Relaxed point defects in Sr6Ca7 (R-3m)

Each is one defect in a periodic cell, named by the atoms that it adds and removes. Nearby atoms may have rearranged, and its site needn't be the most stable one. Unless it was free, the lattice is the bulk crystal's, which may come from another functional.

One Sr vacancy (Ca28Sr23, net moment 2.1 μB), relaxed in r2SCAN:
51
Lattice="15.0033 0 0 -7.5017 12.9933 0 7.5017 -4.3311 13.4907" pbc="T T T"
Ca 7.502 0.001 0.013
Ca 15.003 0 0.014
Ca 3.752 6.496 0.013
Ca 11.252 6.496 0.013
Sr 0 4.356 0.65
Sr -3.73 10.815 0.65
Sr 3.73 10.815 0.65
Sr 7.502 4.331 0.807
Ca 1.886 1.089 3.101
Ca 13.118 1.089 3.101
Ca -1.87 7.583 3.084
Ca 1.87 7.583 3.084
Ca 0 10.821 3.084
Ca 7.502 10.816 3.101
Ca 5.635 1.098 3.159
Ca 9.369 1.098 3.159
Ca 3.768 4.331 3.159
Ca 11.235 4.331 3.159
Ca 5.635 7.565 3.159
Ca 9.368 7.565 3.159
Sr 0 4.342 4.834
Sr -3.742 10.822 4.834
Sr 3.742 10.822 4.834
Sr 3.644 2.104 6.731
Sr 11.359 2.104 6.731
Sr 0 8.662 6.698
Sr 7.502 8.785 6.731
Sr 7.502 -0.121 6.802
Sr 15.003 0 6.794
Sr 3.646 6.557 6.802
Sr 11.357 6.557 6.802
Sr 7.502 4.331 7.919
Sr 11.258 -2.163 8.729
Sr 18.749 -2.163 8.729
Sr 15.003 4.325 8.729
Ca 5.644 1.117 10.34
Ca 9.359 1.117 10.34
Ca 3.789 4.329 10.34
Ca 11.214 4.329 10.34
Ca 5.647 7.547 10.34
Ca 9.356 7.547 10.34
Ca 15.003 -2.157 10.44
Ca 7.502 -2.149 10.421
Ca 13.136 1.078 10.44
Ca 16.871 1.078 10.44
Ca 1.889 7.571 10.421
Ca 13.114 7.571 10.421
Sr 7.502 4.331 12.646
Sr 11.278 -2.151 12.866
Sr 18.729 -2.151 12.866
Sr 15.003 4.302 12.866

One Ca vacancy (Ca27Sr24, net moment 2 μB), relaxed in r2SCAN:
51
Lattice="15.0033 0 0 -7.5017 12.9933 0 7.5017 -4.3311 13.4907" pbc="T T T"
Ca 7.502 0 0
Ca -3.751 6.497 0
Ca 3.751 6.497 0
Sr 7.502 4.331 0.674
Sr 0 4.47 0.719
Sr -3.631 10.758 0.719
Sr 3.631 10.758 0.719
Ca 1.871 1.08 2.795
Ca 13.132 1.08 2.795
Ca 7.502 10.833 2.795
Ca 5.607 1.085 3.09
Ca 9.396 1.085 3.09
Ca 3.743 4.313 3.09
Ca 11.26 4.313 3.09
Ca 5.638 7.595 3.09
Ca 9.366 7.595 3.09
Ca -1.865 7.586 3.17
Ca 1.865 7.586 3.17
Ca 0 10.815 3.17
Sr 0 4.235 4.792
Sr 7.502 4.331 4.794
Sr -3.834 10.876 4.792
Sr 3.834 10.876 4.792
Sr 15.003 0 6.534
Sr 3.74 2.159 6.72
Sr 11.263 2.159 6.72
Sr 7.502 8.675 6.72
Sr 7.502 -0.013 6.77
Sr 3.74 6.503 6.77
Sr 11.263 6.503 6.77
Sr 0 8.662 6.956
Sr 11.169 -2.214 8.699
Sr 18.837 -2.214 8.699
Sr 7.502 4.331 8.697
Sr 15.003 4.427 8.699
Ca 15.003 -2.153 10.321
Ca 13.139 1.077 10.321
Ca 16.868 1.077 10.321
Ca 5.638 1.067 10.401
Ca 9.366 1.067 10.401
Ca 3.743 4.349 10.401
Ca 11.26 4.349 10.401
Ca 5.607 7.577 10.401
Ca 9.396 7.577 10.401
Ca 7.502 -2.17 10.695
Ca 1.871 7.582 10.695
Ca 13.132 7.582 10.695
Sr 11.373 -2.096 12.772
Sr 18.634 -2.096 12.772
Sr 15.003 4.192 12.772
Sr 7.502 4.331 12.817
